Relaxed structures: C2221 Y3TaO7(010) on Fd-3m Si(100)

1 cell of Y3TaO7(010) on 4 of Si(100), with [001] along [011]; the film is strained by +3.5% and +3.1% in the plane and −2.0% along its normal. The learned potential PET-MAD placed the film on the substrate, for up to three pairs of terminations. DFT then relaxed up to 6 Å on each side of the interface, with the rest of the substrate held and the rest of the film rigid, and the same atoms of each slab alone.

The interface (8 H, 56 O, 68 Si, 8 Ta and 24 Y atoms), relaxed in r2SCAN+rVV10:
164
Lattice="7.6806 0 0 0 7.6806 0 0 0 60.48" pbc="T T F"
H 1.923 1.66 6.908
H 5.763 1.66 6.908
H 1.923 5.5 6.908
H 5.763 5.5 6.908
H 1.915 3.691 8.058
H 5.755 3.691 8.058
H 1.915 7.531 8.058
H 5.755 7.531 8.058
Si 1.92 2.223 8.282
Si 5.76 2.223 8.282
Si 1.92 6.063 8.282
Si 5.76 6.063 8.282
Si 3.839 1.895 9.573
Si 7.679 1.895 9.573
Si 3.839 5.736 9.573
Si 7.679 5.736 9.573
Si 0 3.818 10.93
Si 3.841 3.818 10.93
Si 0 7.658 10.93
Si 3.841 7.658 10.93
Si 1.92 0.002 12.286
Si 5.76 0.002 12.286
Si 1.92 3.842 12.286
Si 5.76 3.842 12.286
Si 1.92 1.92 13.64
Si 5.76 1.92 13.64
Si 1.92 5.76 13.64
Si 5.76 5.76 13.64
Si 0 1.92 14.998
Si 3.84 1.92 14.998
Si 0 5.76 14.998
Si 3.84 5.76 14.998
Si 0 0 16.356
Si 3.84 0 16.356
Si 0 3.84 16.356
Si 3.84 3.84 16.356
Si 1.92 0 17.714
Si 5.76 0 17.714
Si 1.92 3.84 17.714
Si 5.76 3.84 17.714
Si 1.92 1.92 19.071
Si 5.76 1.92 19.071
Si 1.92 5.76 19.071
Si 5.76 5.76 19.071
Si 0 1.92 20.429
Si 3.84 1.92 20.429
Si 0 5.76 20.429
Si 3.84 5.76 20.429
Si 0 0 21.787
Si 3.84 0 21.787
Si 0 3.84 21.787
Si 3.84 3.84 21.787
Si 1.92 0 23.145
Si 5.76 0 23.145
Si 1.92 3.84 23.145
Si 5.76 3.84 23.145
Si 1.92 1.92 24.502
Si 5.76 1.92 24.502
Si 1.92 5.76 24.502
Si 5.76 5.76 24.502
Si 0.001 1.919 25.793
Si 0.009 5.759 25.825
Si 3.83 1.922 25.929
Si 3.845 5.758 25.935
Si 0 0.022 27.132
Si 0 3.815 27.135
Si 3.83 0.008 27.343
Si 3.83 3.832 27.348
Si 5.855 0.032 28.594
Si 5.856 3.801 28.598
Si 1.835 7.571 28.647
Si 1.834 3.95 28.651
Si 1.008 1.919 29.429
Si 6.524 5.758 29.744
Si 6.366 1.913 30.002
Si 1.262 5.762 30.069
O 5.848 5.76 31.273
Y 5.732 3.92 32.52
Y 5.87 7.58 32.546
O 3.735 4.285 33.387
O 5.755 1.92 33.522
O 0.03 4.077 33.522
O 0.132 7.301 33.541
O 3.89 7.393 33.53
O 5.796 5.72 34.144
Ta 3.852 5.694 34.632
Ta 0.05 5.752 34.661
Y 4.016 1.521 34.912
Y 7.579 2.227 34.856
O 1.956 5.724 35.289
O 1.947 1.868 35.85
O 7.548 4.154 36.064
O 4.166 4.393 36.078
O 4.05 7.261 36.08
O 5.82 1.857 36.234
O 7.412 6.935 36.169
Y 2.018 3.943 37.094
Y 1.885 7.468 37.101
Y 5.756 0.021 37.514
Y 5.839 3.715 37.491
O 1.953 5.706 38.43
O 3.556 0.545 38.511
O 0.353 3.182 38.509
O 5.797 5.708 38.543
O 0.208 0.285 38.605
O 3.708 3.451 38.605
O 5.794 1.864 39.239
Ta 3.872 1.85 39.877
Ta 0.025 1.881 39.877
Y 3.877 5.416 39.88
Y 0.036 5.998 39.881
O 1.954 1.866 40.516
O 7.531 0.306 41.152
O 4.172 0.486 41.197
O 7.419 3.257 41.192
O 4.059 3.427 41.152
O 1.958 5.708 41.194
O 5.792 5.708 41.317
Y 2.019 0.073 42.259
Y 1.892 3.659 42.259
Y 5.747 3.916 42.617
Y 5.844 7.495 42.619
O 1.953 1.866 43.559
O 3.556 4.386 43.641
O 0.353 7.022 43.638
O 5.797 1.867 43.673
O 0.208 4.125 43.734
O 3.708 7.291 43.735
O 5.794 5.705 44.368
Y 3.877 1.576 45.01
Y 0.036 2.158 45.01
Ta 0.025 5.722 45.006
Ta 3.872 5.69 45.006
O 1.954 5.707 45.646
O 1.958 1.868 46.324
O 7.531 4.146 46.282
O 4.172 4.326 46.326
O 7.419 7.097 46.321
O 4.059 7.267 46.281
O 5.792 1.868 46.446
Y 2.007 3.865 47.4
Y 1.903 7.552 47.4
Y 5.744 0.095 47.774
Y 5.845 3.639 47.774
O 3.576 0.626 48.713
O 0.333 3.113 48.716
O 0.196 0.274 48.815
O 3.713 3.461 48.818
O 1.955 5.707 48.752
O 5.793 5.707 49.088
O 5.795 1.867 49.508
Y 3.735 5.365 50.095
Y 0.175 6.04 50.092
Ta 3.919 1.841 50.191
Ta 7.669 1.892 50.191
O 1.955 1.866 50.671
O 0.006 0.243 51.354
O 4.029 0.352 51.358
O 7.561 3.379 51.361
O 3.906 3.487 51.362
O 1.954 5.703 51.603
Y 2.025 0.219 52.318
Y 1.884 3.508 52.322
O 1.954 1.862 53.565

The strained slab of C2221 Y3TaO7(010) alone (56 O, 8 Ta and 24 Y atoms), relaxed in r2SCAN+rVV10:
88
Lattice="7.6806 0 0 0 7.6806 0 0 0 35.84" pbc="T T F"
O 5.805 5.686 6.811
Y 5.736 4.043 8.043
Y 5.894 7.337 8.034
O 5.821 1.849 8.805
O 0.077 4.069 9.013
O 3.74 4.193 9.007
O 0.223 7.163 8.964
O 3.871 7.319 9.008
O 5.816 5.698 9.694
Ta 0.096 5.716 10.173
Ta 3.857 5.679 10.18
Y 4.04 1.508 10.281
Y 7.588 2.211 10.297
O 1.975 5.698 10.844
O 1.976 1.862 11.277
O 5.808 1.866 11.637
O 7.565 4.122 11.556
O 7.435 6.976 11.626
O 4.064 7.284 11.55
O 4.2 4.458 11.655
Y 2.041 3.928 12.589
Y 1.911 7.478 12.585
Y 5.77 0.023 12.973
Y 5.86 3.701 12.981
O 1.973 5.702 13.915
O 3.575 0.541 13.996
O 0.372 3.178 13.994
O 5.817 5.704 14.028
O 0.228 0.281 14.09
O 3.728 3.447 14.09
O 5.814 1.86 14.724
Ta 3.892 1.846 15.362
Ta 0.045 1.878 15.361
Y 3.897 5.412 15.365
Y 0.056 5.994 15.365
O 1.974 1.862 16.001
O 7.55 0.302 16.637
O 4.079 3.423 16.637
O 4.192 0.482 16.681
O 7.439 3.253 16.677
O 1.978 5.704 16.679
O 5.812 5.704 16.801
Y 2.039 0.069 17.744
Y 1.912 3.655 17.743
Y 5.767 3.912 18.102
Y 5.864 7.491 18.104
O 1.973 1.862 19.044
O 3.575 4.382 19.126
O 0.372 7.018 19.123
O 5.817 1.863 19.158
O 0.228 4.121 19.219
O 3.728 7.287 19.219
O 5.814 5.701 19.853
Y 3.897 1.572 20.495
Y 0.056 2.154 20.495
Ta 0.045 5.718 20.491
Ta 3.892 5.686 20.491
O 1.974 5.703 21.131
O 1.978 1.864 21.808
O 7.55 4.143 21.766
O 4.192 4.322 21.811
O 7.439 7.094 21.806
O 4.079 7.264 21.766
O 5.812 1.864 21.931
Y 2.027 3.861 22.884
Y 1.923 7.548 22.885
Y 5.764 0.091 23.258
Y 5.864 3.635 23.259
O 3.596 0.622 24.198
O 0.352 3.109 24.201
O 1.975 5.704 24.236
O 0.216 0.27 24.3
O 3.733 3.457 24.303
O 5.813 5.703 24.572
O 5.815 1.863 24.993
Y 3.755 5.361 25.58
Y 0.194 6.037 25.577
Ta 3.939 1.837 25.676
Ta 0.008 1.888 25.676
O 1.975 1.862 26.155
O 0.026 0.24 26.838
O 4.048 0.348 26.843
O 7.581 3.375 26.845
O 3.926 3.483 26.846
O 1.973 5.699 27.088
Y 2.045 0.216 27.803
Y 1.904 3.504 27.807
O 1.974 1.858 29.05
